Relaxed surfaces of TaCFe7 (Cmmm)

Miller indices refer to the conventional cell with roughly a = 8.1 Å, b = 6.2 Å, c = 4.2 Å. A slab's termination, or an adsorbate's site, needn't be the most stable one. Unless it was free, the lattice is the bulk crystal's, which may come from another functional.

A (001) slab (3 C, 21 Fe and 3 Ta atoms, net moment 50.8 μB), relaxed in r2SCAN with the first 9 atoms held:
27
Lattice="5.155 0 0 -1.4611 4.9437 0 0 0 25.4556" pbc="T T F"
C 0 0 11.672
Fe 3.555 1.195 11.672
Fe 1.115 1.492 11.672
Fe 2.579 3.452 11.672
Fe 0.139 3.748 11.672
Ta 0 0 13.783
Fe 2.578 0 13.783
Fe -0.731 2.472 13.783
Fe 1.847 2.472 13.783
C 0 0 7.222
Fe 1.104 1.477 7.525
Fe 2.59 3.466 7.525
Fe 3.597 1.164 7.628
Fe 0.097 3.779 7.628
Ta 0 0 9.57
Fe 2.578 0 9.584
Fe -0.731 2.472 9.584
Fe 1.847 2.472 9.567
Fe 3.564 1.189 15.834
Fe 0.13 3.755 15.834
Fe 1.123 1.502 15.894
Fe 2.571 3.441 15.894
C 0 0 15.968
Fe 2.578 0 17.774
Fe -0.731 2.472 17.774
Ta 0 0 18.019
Fe 1.847 2.472 17.99

A (100) slab (3 C, 21 Fe and 3 Ta atoms, net moment 52.7 μB), relaxed in r2SCAN with the first 9 atoms held:
27
Lattice="4.2222 0 0 0 6.1713 0 0 0 25.2916" pbc="T T F"
Fe 0 0 11.58
Fe 2.111 1.224 11.58
Ta 0 3.086 11.58
C 2.111 3.086 11.58
Fe 2.111 4.948 11.58
Fe 0 1.543 13.644
Fe 2.111 3.086 13.577
Fe 0 4.628 13.644
Fe 2.111 0 13.712
C 2.111 0 7.029
Ta 0 0 7.423
Fe 2.111 1.836 7.574
Fe 2.111 4.336 7.574
Fe 0 3.086 7.702
Fe 2.111 0 9.41
Fe 0 1.473 9.499
Fe 0 4.698 9.499
Fe 2.111 3.086 9.61
C 2.111 0 15.688
Fe 2.111 1.861 15.705
Fe 0 3.086 15.686
Fe 2.111 4.31 15.705
Ta 0 0 15.769
Fe 2.111 0 17.711
Fe 0 1.641 17.773
Fe 2.111 3.086 17.77
Fe 0 4.531 17.773

A (010) slab (4 C, 28 Fe and 4 Ta atoms, net moment 70.8 μB), relaxed in r2SCAN:
36
Lattice="4.2222 0 0 0 8.2591 0 0 0 27.2426" pbc="T T F"
Fe 2.111 4.065 7.771
Fe 0 2.626 8.233
C 2.111 8.098 8.626
Fe 0 4.869 8.954
Ta 0 8.099 9.002
Fe 2.111 1.724 9.094
Fe 2.111 6.235 9.164
Fe 2.111 3.966 10.093
Fe 0 1.907 10.582
Fe 0 6.314 10.779
Fe 2.111 8.163 10.783
C 2.111 4.065 11.979
Fe 2.111 2.05 12.09
Ta 0 4.078 12.055
Fe 0 8.257 12.149
Fe 2.111 6.074 12.175
Fe 2.111 8.199 13.37
Fe 0 2.024 13.608
Fe 0 6.153 13.635
Fe 2.111 4.069 13.873
Fe 2.111 1.945 15.068
Fe 0 4.128 15.094
Fe 2.111 6.18 15.152
Ta 0 8.207 15.187
C 2.111 8.194 15.263
Fe 0 2.185 16.464
Fe 2.111 4.033 16.46
Fe 0 6.036 16.661
Fe 2.111 8.096 17.15
Fe 2.111 2.105 18.079
Fe 2.111 5.854 18.149
Ta 0 3.969 18.241
Fe 0 0.74 18.289
C 2.111 3.969 18.617
Fe 0 6.756 19.009
Fe 2.111 8.194 19.472

A (110) slab (6 C, 42 Fe and 6 Ta atoms, net moment 106.2 μB), relaxed in r2SCAN with the first 22 atoms held:
54
Lattice="4.2222 0 0 0 10.3101 0 0 0 29.731" pbc="T T F"
Fe 2.111 3.061 12.097
Fe 2.111 8.216 12.097
Fe 2.111 0.346 12.394
Fe 2.111 5.501 12.394
Fe 0 2.192 13.374
Fe 0 4.769 13.374
Fe 0 7.347 13.374
Fe 0 9.924 13.374
Fe 2.111 4.037 14.354
Fe 2.111 9.192 14.354
Fe 2.111 1.322 14.65
Fe 2.111 6.477 14.65
Fe 0 0.345 15.846
Ta 0 2.922 15.846
C 2.111 2.922 15.846
Fe 0 5.5 15.846
Ta 0 8.077 15.846
C 2.111 8.077 15.846
Fe 2.111 4.522 17.041
Fe 2.111 9.677 17.041
Fe 2.111 1.807 17.337
Fe 2.111 6.963 17.337
Fe 2.111 9.498 7.595
Fe 0 0.726 8.443
Fe 0 6.006 8.466
Fe 0 3.423 8.589
Fe 0 8.627 8.616
Fe 2.111 2.502 9.322
Fe 2.111 7.658 9.279
Fe 2.111 4.937 9.707
Fe 2.111 10.118 9.81
Ta 0 1.436 10.904
C 2.111 1.481 10.899
Fe 0 4.017 10.929
Ta 0 6.588 10.898
C 2.111 6.606 10.852
Fe 0 9.17 10.987
Fe 0 1.062 18.228
Fe 0 3.765 18.311
Fe 0 6.265 18.336
Fe 0 8.865 18.406
Fe 2.111 0.335 19.371
Fe 2.111 2.953 19.399
Fe 2.111 5.447 19.404
Fe 2.111 7.972 19.544
Fe 0 1.978 20.374
Ta 0 4.436 20.811
Fe 0 7.124 20.78
Ta 0 9.829 20.878
C 2.111 4.047 21.201
C 2.111 10.239 21.433
Fe 2.111 1.902 21.567
Fe 2.111 6 21.713
Fe 2.111 8.364 21.911

A (221) slab (10 C, 70 Fe and 10 Ta atoms, net moment 174.5 μB), relaxed in r2SCAN:
90
Lattice="5.155 0 0 -2.2329 19.5702 0 0 0 25.5658" pbc="T T F"
Fe 4.022 6.246 8.135
C 0.108 0 8.231
Fe 0.253 16.01 8.223
Fe 1.821 18.167 8.414
Ta 0.154 3.677 8.493
Fe 1.328 1.332 8.601
Fe 3.839 1.287 8.582
Fe 2.724 3.661 8.645
Fe 0.764 8.7 8.595
Fe -0.179 11.052 8.65
Ta 1.553 13.328 8.575
Fe -0.729 18.242 8.615
Fe 1.757 6.134 8.733
Fe 3.279 8.517 8.687
Fe 2.37 10.836 8.732
Fe -1.048 13.435 8.737
Fe 3.125 15.81 8.759
C 0.017 5.501 9.43
C 1.395 15.176 9.463
Fe 2.612 0.086 10.322
Fe 4.005 9.886 10.493
Fe 1.924 2.431 10.627
Fe 4.532 2.467 10.583
Fe 3.607 4.908 10.614
Ta -0.001 7.301 10.622
Ta 1.438 17.033 10.616
Fe -2.087 19.527 10.573
Fe 2.589 7.306 10.727
Fe 0.722 12.192 10.685
Fe 3.267 12.167 10.71
Fe -0.149 14.644 10.674
Fe -1.126 17.043 10.711
Fe 1.106 4.752 10.841
Fe 1.571 9.738 10.755
Fe 2.498 14.485 10.904
C 1.478 18.893 11.641
C -0.035 9.103 11.76
Fe 2.606 3.743 12.542
Fe -1.145 13.49 12.623
Fe 1.149 1.151 12.71
Ta 3.727 1.158 12.703
Fe -0.105 18.303 12.707
Fe 0.16 3.591 12.784
Fe 1.847 6.039 12.783
Fe 4.425 6.039 12.783
Fe 3.534 8.487 12.782
Fe 0.731 15.824 12.783
Fe 3.308 15.824 12.783
Ta -0.033 10.919 12.863
Fe 2.545 10.926 12.855
Fe 1.566 13.345 12.858
Fe 2.606 18.158 12.943
Fe 1.088 8.335 13.024
C 3.729 2.974 13.805
C -0.017 12.755 13.925
Fe 2.588 7.325 14.725
Fe -1.037 17.162 14.662
Fe 2.123 2.339 14.81
Fe 1.105 4.772 14.838
Ta 3.695 4.776 14.944
Fe 1.77 9.646 14.939
Ta 0.023 14.615 14.95
Fe 2.587 14.605 14.855
Fe 1.61 17.004 14.892
Fe -1.806 19.481 14.856
Fe 0.739 19.455 14.881
Fe 0.087 7.169 14.951
Fe -0.838 9.61 14.983
Fe 3.549 12.12 14.993
Fe 4.844 2.192 15.073
Fe 1.082 11.991 15.244
C 3.677 6.576 16.135
C 0.066 16.472 16.103
Fe 1.324 1.242 16.834
Fe 1.937 5.943 16.833
Fe -1.664 15.837 16.807
Fe 2.509 18.213 16.829
Fe 3.873 1.026 16.916
Fe 0.415 3.561 16.878
Fe 0.97 8.417 16.921
Fe 2.93 3.378 16.971
Fe 2.366 10.746 16.965
Fe -0.145 10.79 16.984
Fe 2.19 13.405 16.951
Ta -0.092 18.32 16.991
Ta 3.54 8.4 17.073
Fe -0.36 13.481 17.152
C 3.586 12.078 17.335
Fe 1.208 15.638 17.343
Fe -0.328 5.832 17.431

A (130) slab (6 C, 42 Fe and 6 Ta atoms, net moment 107.9 μB), relaxed in r2SCAN with the first 21 atoms held:
54
Lattice="4.2222 0 0 0 12.7671 0 0 0 26.3613" pbc="T T F"
Fe 2.111 8.46 10.927
Fe 0 4.146 11.442
Fe 0 10.53 11.442
Fe 2.111 12.599 11.958
Fe 2.111 6.073 12.251
Ta 0 1.77 12.44
C 2.111 1.77 12.44
Fe 0 8.153 12.44
Fe 2.111 10.234 12.63
Fe 2.111 3.708 12.923
Fe 0 5.777 13.438
Fe 0 12.16 13.438
Fe 2.111 7.846 13.954
Fe 2.111 1.32 14.247
Fe 0 3.4 14.436
Ta 0 9.784 14.436
C 2.111 9.784 14.436
Fe 2.111 5.481 14.626
Fe 2.111 11.722 14.919
Fe 0 1.024 15.434
Fe 0 7.408 15.434
Fe 0 7.578 7.628
Fe 0 1.153 7.766
C 2.111 11.283 8.057
Fe 2.111 2.894 8.199
Fe 2.111 9.285 8.223
Fe 0 4.798 8.446
Ta 0 11.216 8.456
Fe 2.111 6.877 8.59
Fe 2.111 0.379 8.911
Fe 0 2.595 9.515
Fe 0 8.924 9.554
Fe 2.111 4.554 9.97
Fe 2.111 10.88 10.163
Fe 0 0.089 10.41
Ta 0 6.485 10.441
C 2.111 6.515 10.429
Fe 2.111 2.195 10.633
Fe 2.111 3.069 15.943
Fe 2.111 9.327 16.227
Ta 0 5.051 16.393
Fe 0 11.5 16.381
C 2.111 5.03 16.518
Fe 2.111 0.611 16.706
Fe 2.111 7.001 16.845
Fe 0 2.611 17.407
Fe 0 9.229 17.41
Fe 2.111 11.124 17.809
Fe 0 7.033 18.229
Fe 2.111 4.354 18.273
Ta 0 0.183 18.393
Fe 2.111 2.042 18.629
Fe 2.111 8.625 18.635
C 2.111 0.058 18.811
